Relaxed structures from a DFT study of these cases:
- the reaction Ti(CH3COO)2* + CH3COOH(g) → Ti(CH3COO)3* + H* (on O) at a top Ti atom (originally bonded to 5 O) on bare rutile TiO2(110)
- a top Ti atom (originally bonded to 5 O) carrying 2 CH3COO (the surface has 2 H on its O atoms) on bare rutile TiO2(110)
- a top Ti atom (originally bonded to 5 O) carrying 3 CH3COO (the surface has 3 H on its O atoms) on bare rutile TiO2(110)

They can include metastable forms and reference structures, such as a clean host or a free molecule. Learned potentials proposed many of the starting structures, and made any amorphous part.

A slab (C6H24O84Ti36), relaxed in r2SCAN+rVV10 with the first 54 atoms held:
150
Lattice="10.9719 0 0 3.3121 10.4601 0 0 0 30" pbc="T T F"
H 0.693 0.504 6
H 3.074 2.247 6
H 5.455 3.991 6
H 7.835 5.734 6
H 10.216 7.477 6
H 12.597 9.221 6
H 6.201 1.511 6.433
O 2.484 1.582 6.391
O 4.865 3.325 6.391
H 8.581 3.255 6.433
H 10.962 4.998 6.433
O 7.245 5.068 6.391
H 2.371 6.741 6.433
O 9.626 6.812 6.391
H 4.751 8.485 6.433
O 12.007 8.555 6.391
H 7.132 10.228 6.433
O 3.415 10.299 6.391
O 6.676 0.872 7.001
O 9.057 2.615 7.001
O 11.438 4.358 7.001
O 2.846 6.102 7.001
O 5.227 7.845 7.001
O 7.608 9.588 7.001
Ti 0 0 8.27
Ti 5.486 0 8.27
O 9.032 0.152 8.27
O 4.321 1.591 8.27
Ti 2.381 1.743 8.27
Ti 7.867 1.743 8.27
O 11.413 1.895 8.27
O 6.701 3.335 8.27
Ti 4.761 3.487 8.27
Ti 10.247 3.487 8.27
O 2.821 3.639 8.27
O 9.082 5.078 8.27
Ti 1.656 5.23 8.27
Ti 7.142 5.23 8.27
O 5.202 5.382 8.27
O 11.463 6.821 8.27
Ti 4.037 6.973 8.27
Ti 9.523 6.973 8.27
O 7.583 7.125 8.27
O 2.871 8.565 8.27
Ti 6.417 8.717 8.27
Ti 11.903 8.717 8.27
O 9.963 8.869 8.27
O 5.252 10.308 8.27
O 6.676 0.872 9.538
O 9.057 2.615 9.538
O 11.438 4.358 9.538
O 2.846 6.102 9.538
O 5.227 7.845 9.538
O 7.608 9.588 9.538
O 0.013 0.018 10.292
O 2.389 1.745 10.295
O 4.764 3.5 10.297
O 7.128 5.218 10.293
O 9.536 6.983 10.284
O 11.934 8.735 10.29
Ti 8.3 6.113 11.414
Ti 10.77 7.871 11.435
O 4.747 1.009 11.525
O 7.108 2.764 11.52
Ti 5.872 4.302 11.498
O 9.491 4.53 11.509
O 11.881 6.275 11.514
O 7.173 7.676 11.53
O 3.3 8 11.515
O 9.567 9.425 11.534
O 5.685 9.737 11.531
Ti 13.19 9.672 11.485
O 8.627 0.718 11.572
Ti 6.698 0.877 11.612
Ti 1.245 0.956 11.634
O 10.987 2.47 11.578
Ti 3.524 2.562 11.594
Ti 9.049 2.656 11.6
O 2.415 4.223 11.573
Ti 11.437 4.389 11.642
O 4.796 5.949 11.582
Ti 2.869 6.095 11.607
Ti 5.208 7.891 11.566
Ti 7.627 9.603 11.578
O 2.399 1.76 12.798
O 7.174 5.237 12.816
O 9.534 6.978 12.82
O 11.917 8.695 12.822
O 4.799 3.428 12.878
O 3.364 10.398 12.854
O 6.632 0.887 13.523
O 8.975 2.7 13.499
O 11.385 4.46 13.511
O 2.802 6.183 13.526
O 5.214 7.912 13.532
O 7.624 9.57 13.505
H 2.375 2.975 14.247
Ti 7.11 5.241 14.592
Ti 9.52 6.98 14.598
Ti 11.974 8.773 14.61
O 11.222 1.904 14.698
O 2.795 3.707 14.745
Ti 6.433 8.711 14.701
Ti 0.118 0.144 14.789
O 9.025 0.14 14.839
Ti 4.765 3.438 14.813
Ti 10.177 3.453 14.825
O 5.218 5.378 14.824
Ti 5.635 0.026 14.905
O 6.695 3.392 14.896
Ti 12.627 5.355 14.868
O 7.598 7.135 14.922
Ti 7.906 1.76 14.985
O 9.049 5.16 14.974
O 11.416 6.861 14.992
Ti 3.986 6.971 14.981
O 2.821 8.572 14.972
O 9.986 8.846 14.976
O 5.309 10.304 15.115
O 4.307 1.585 15.162
O 2.862 6.053 16.046
O 6.716 0.878 16.074
O 9.055 2.659 16.051
O 11.493 4.277 16.115
O 5.267 7.801 16.08
O 7.571 9.676 16.073
Ti 3.168 0.679 16.458
H 12.016 3.589 16.565
O 10.865 0.299 16.849
O 4.799 3.634 16.829
O 1.566 1.756 17.094
H 5.56 7.787 17.078
C 0.47 1.205 17.488
O 4.26 1.71 17.818
C 4.926 2.782 17.751
O 5.947 10.045 18.01
H 6.917 2.823 18.38
O 6.225 7.875 18.378
H 10.472 2.731 18.551
C 6.515 9.055 18.617
C 10.839 1.721 18.751
C 5.94 3.06 18.813
H 10.009 1.095 19.063
H 5.938 4.119 19.068
H 8.438 9.763 19.087
H 0.631 1.789 19.525
C 7.562 9.4 19.632
H 5.779 2.438 19.69
H 7.832 8.529 20.222
H 7.221 10.218 20.265

A slab (C6H24O84Ti36), relaxed in r2SCAN+rVV10 with the first 54 atoms held:
150
Lattice="10.9719 0 0 3.3121 10.4601 0 0 0 30" pbc="T T F"
H 0.693 0.504 6
H 3.074 2.247 6
H 5.455 3.991 6
H 7.835 5.734 6
H 10.216 7.477 6
H 12.597 9.221 6
H 6.201 1.511 6.433
O 2.484 1.582 6.391
O 4.865 3.325 6.391
H 8.581 3.255 6.433
H 10.962 4.998 6.433
O 7.245 5.068 6.391
H 2.371 6.741 6.433
O 9.626 6.812 6.391
H 4.751 8.485 6.433
O 12.007 8.555 6.391
H 7.132 10.228 6.433
O 3.415 10.299 6.391
O 6.676 0.872 7.001
O 9.057 2.615 7.001
O 11.438 4.358 7.001
O 2.846 6.102 7.001
O 5.227 7.845 7.001
O 7.608 9.588 7.001
Ti 0 0 8.27
Ti 5.486 0 8.27
O 9.032 0.152 8.27
O 4.321 1.591 8.27
Ti 2.381 1.743 8.27
Ti 7.867 1.743 8.27
O 11.413 1.895 8.27
O 6.701 3.335 8.27
Ti 4.761 3.487 8.27
Ti 10.247 3.487 8.27
O 2.821 3.639 8.27
O 9.082 5.078 8.27
Ti 1.656 5.23 8.27
Ti 7.142 5.23 8.27
O 5.202 5.382 8.27
O 11.463 6.821 8.27
Ti 4.037 6.973 8.27
Ti 9.523 6.973 8.27
O 7.583 7.125 8.27
O 2.871 8.565 8.27
Ti 6.417 8.717 8.27
Ti 11.903 8.717 8.27
O 9.963 8.869 8.27
O 5.252 10.308 8.27
O 6.676 0.872 9.538
O 9.057 2.615 9.538
O 11.438 4.358 9.538
O 2.846 6.102 9.538
O 5.227 7.845 9.538
O 7.608 9.588 9.538
O 0.012 0.025 10.295
O 2.381 1.745 10.296
O 4.759 3.503 10.294
O 7.132 5.222 10.293
O 9.532 6.984 10.286
O 11.931 8.737 10.29
Ti 8.3 6.117 11.423
Ti 10.758 7.889 11.433
O 4.743 1.011 11.518
O 7.104 2.767 11.516
Ti 5.865 4.321 11.487
O 9.498 4.538 11.52
O 11.874 6.272 11.518
O 7.169 7.676 11.536
Ti 5.204 7.893 11.52
O 3.304 8.008 11.504
O 9.564 9.426 11.537
O 5.68 9.733 11.531
Ti 13.187 9.682 11.488
O 8.623 0.721 11.581
Ti 6.691 0.896 11.596
O 10.991 2.477 11.592
Ti 3.51 2.566 11.581
O 2.41 4.224 11.58
Ti 11.43 4.391 11.596
O 4.799 5.951 11.582
Ti 7.622 9.608 11.584
Ti 1.233 0.96 11.652
Ti 9.042 2.659 11.668
Ti 2.851 6.106 11.659
O 2.405 1.756 12.799
O 7.169 5.233 12.817
O 9.531 6.981 12.825
O 11.917 8.696 12.821
O 4.807 3.424 12.87
O 3.362 10.394 12.861
O 6.626 0.9 13.519
O 8.96 2.707 13.517
O 11.391 4.46 13.523
O 2.81 6.222 13.525
O 5.196 7.912 13.539
O 7.61 9.578 13.5
H 2.379 2.975 14.273
Ti 7.096 5.249 14.594
Ti 9.509 6.995 14.601
Ti 11.965 8.761 14.608
O 11.215 1.911 14.695
O 2.803 3.741 14.713
Ti 6.45 8.749 14.739
O 9.028 0.138 14.849
Ti 0.106 0.181 14.81
Ti 4.761 3.438 14.777
O 5.193 5.385 14.811
Ti 4.014 7.038 14.82
Ti 5.641 0.05 14.895
O 6.68 3.406 14.935
Ti 12.463 5.235 14.912
O 7.59 7.147 14.917
Ti 7.923 1.765 14.988
Ti 10.203 3.503 14.953
O 9.018 5.171 14.977
O 11.423 6.886 14.998
O 2.812 8.54 14.987
O 9.979 8.853 14.963
O 5.313 10.311 15.131
O 4.309 1.597 15.168
O 6.718 0.877 16.07
O 9.034 2.656 16.094
O 11.425 4.349 16.058
O 2.902 6.018 16.133
O 5.244 7.789 16.057
O 7.575 9.671 16.064
Ti 3.172 0.699 16.483
H 3.387 5.368 16.665
O 4.664 3.711 16.836
O 10.86 0.343 16.859
H 5.523 7.781 17.048
O 1.619 1.722 17.108
C 0.489 1.248 17.484
C 4.897 2.851 17.74
O 4.315 1.736 17.815
O 6.003 10.039 18.026
H 6.911 2.97 18.27
O 6.227 7.859 18.369
H 10.715 2.908 18.522
C 6.575 9.025 18.592
C 10.858 1.842 18.71
C 5.948 3.177 18.751
H 9.907 1.37 18.941
H 8.542 9.684 18.938
H 5.924 4.237 19
H 0.588 1.742 19.539
C 7.697 9.332 19.536
H 5.856 2.554 19.637
H 7.988 8.448 20.096
H 7.419 10.149 20.201

A slab (C6H24O84Ti36), relaxed in r2SCAN+rVV10 with the first 54 atoms held:
150
Lattice="10.9719 0 0 3.3121 10.4601 0 0 0 30" pbc="T T F"
H 0.693 0.504 6
H 3.074 2.247 6
H 5.455 3.991 6
H 7.835 5.734 6
H 10.216 7.477 6
H 12.597 9.221 6
H 6.201 1.511 6.433
O 2.484 1.582 6.391
O 4.865 3.325 6.391
H 8.581 3.255 6.433
H 10.962 4.998 6.433
O 7.245 5.068 6.391
H 2.371 6.741 6.433
O 9.626 6.812 6.391
H 4.751 8.485 6.433
O 12.007 8.555 6.391
H 7.132 10.228 6.433
O 3.415 10.299 6.391
O 6.676 0.872 7.001
O 9.057 2.615 7.001
O 11.438 4.358 7.001
O 2.846 6.102 7.001
O 5.227 7.845 7.001
O 7.608 9.588 7.001
Ti 0 0 8.27
Ti 5.486 0 8.27
O 9.032 0.152 8.27
O 4.321 1.591 8.27
Ti 2.381 1.743 8.27
Ti 7.867 1.743 8.27
O 11.413 1.895 8.27
O 6.701 3.335 8.27
Ti 4.761 3.487 8.27
Ti 10.247 3.487 8.27
O 2.821 3.639 8.27
O 9.082 5.078 8.27
Ti 1.656 5.23 8.27
Ti 7.142 5.23 8.27
O 5.202 5.382 8.27
O 11.463 6.821 8.27
Ti 4.037 6.973 8.27
Ti 9.523 6.973 8.27
O 7.583 7.125 8.27
O 2.871 8.565 8.27
Ti 6.417 8.717 8.27
Ti 11.903 8.717 8.27
O 9.963 8.869 8.27
O 5.252 10.308 8.27
O 6.676 0.872 9.538
O 9.057 2.615 9.538
O 11.438 4.358 9.538
O 2.846 6.102 9.538
O 5.227 7.845 9.538
O 7.608 9.588 9.538
O 2.417 1.718 10.299
O 4.791 3.445 10.294
O 7.156 5.193 10.291
O 9.549 6.941 10.283
O 11.958 8.706 10.288
O 3.359 10.427 10.295
Ti 8.341 6.029 11.435
Ti 10.799 7.802 11.413
O 8.662 0.708 11.492
O 11.014 2.455 11.508
O 2.418 4.191 11.514
Ti 5.903 4.245 11.485
O 4.802 5.926 11.501
O 11.895 6.249 11.544
O 7.2 7.662 11.51
O 9.573 9.394 11.499
Ti 13.229 9.611 11.492
Ti 1.3 0.883 11.595
O 4.774 0.994 11.596
Ti 3.567 2.504 11.645
Ti 9.086 2.569 11.552
O 7.145 2.754 11.587
Ti 11.477 4.31 11.592
O 9.506 4.5 11.553
Ti 2.913 6.045 11.552
O 3.305 7.979 11.598
Ti 7.656 9.522 11.575
O 5.693 9.707 11.596
Ti 6.722 0.809 11.655
Ti 5.262 7.818 11.686
O 2.397 1.715 12.806
O 7.153 5.251 12.821
O 9.541 6.967 12.823
O 11.899 8.709 12.803
O 10.952 0.053 12.878
O 4.745 3.536 12.857
O 6.819 0.758 13.498
O 9.141 2.55 13.524
O 11.465 4.333 13.506
O 2.896 6.001 13.521
O 5.305 7.72 13.541
O 7.688 9.472 13.523
H 2.397 0.487 14.289
Ti 7.098 5.206 14.605
Ti 9.571 6.951 14.6
Ti 11.981 8.686 14.577
O 4.626 1.575 14.716
Ti 1.71 5.224 14.701
Ti 10.985 0.063 14.81
Ti 4.682 3.349 14.803
O 6.767 3.326 14.832
O 2.898 8.546 14.821
O 5.283 10.197 14.751
Ti 8.76 10.382 14.815
O 9.058 0.065 14.927
Ti 7.899 1.802 14.859
Ti 10.168 3.471 14.903
O 11.489 6.783 14.9
O 9.113 5.077 14.952
O 5.289 5.338 14.979
Ti 4.145 7.006 14.98
O 7.669 7.038 15.004
Ti 6.514 8.653 15.02
O 10.068 8.773 15.004
O 2.809 3.615 15.115
O 11.473 1.878 15.169
O 9.052 2.582 16.036
O 7.671 9.589 16.049
O 11.51 4.253 16.07
O 2.845 6.123 16.068
O 5.246 7.855 16.096
O 6.744 0.811 16.15
Ti 1.637 2.783 16.486
H 7.216 0.174 16.696
O 3.281 10.274 16.843
O 4.93 3.17 16.851
O 3.211 1.776 17.097
H 2.553 6.16 17.056
C 4.329 2.267 17.478
C 10.954 0.607 17.817
O 0.569 1.728 17.832
O 2.131 3.919 18.018
O 12.814 6.091 18.368
C 12.508 4.914 18.594
H 4.922 0.625 18.654
C 4.912 1.713 18.734
H 5.91 2.104 18.904
H 9.229 0.714 19.011
H 10.562 4.209 18.972
C 10.201 0.213 19.052
H 13.358 9.597 19.082
H 4.252 1.975 19.564
C 11.412 4.571 19.557
H 10.715 0.564 19.944
H 11.114 5.443 20.134
H 11.72 3.753 20.207
